Relaxed crystal structures

HgC4F6 (P-1), relaxed in HSE06+D3:
{"group": "P-1", "cell": {"a": 5.005, "b": 5.833, "c": 6.739, "alpha": 103.91, "beta": 108.93, "gamma": 107.39}, "sites": [["Hg", "1a", 0, 0, 0], ["C", "2i", 0.1909, 0.323, 0.7383], ["C", "2i", 0.2099, 0.133, 0.8091], ["F", "2i", 0.0286, 0.4518, 0.7819], ["F", "2i", 0.3271, 0.4084, 0.6185], ["F", "2i", 0.3849, 0.0186, 0.7474]]}

NdCF (C2/m), relaxed in rev-vdW-DF2:
{"group": "C2/m", "cell": {"a": 7.083, "b": 3.862, "c": 6.834, "beta": 97.39}, "sites": [["Nd", "4i", 0.1533, 0, 0.2318], ["C", "4i", 0.4297, 0, 0.0564], ["F", "4i", 0.1799, 0, 0.6017]]}

Nd2CF2 (P-3m1), relaxed in rev-vdW-DF2:
{"group": "P-3m1", "cell": {"a": 3.83, "c": 6.603}, "sites": [["Nd", "2d", "1/3", "2/3", 0.2175], ["C", "1a", 0, 0, 0], ["F", "2d", "1/3", "2/3", 0.6112]]}
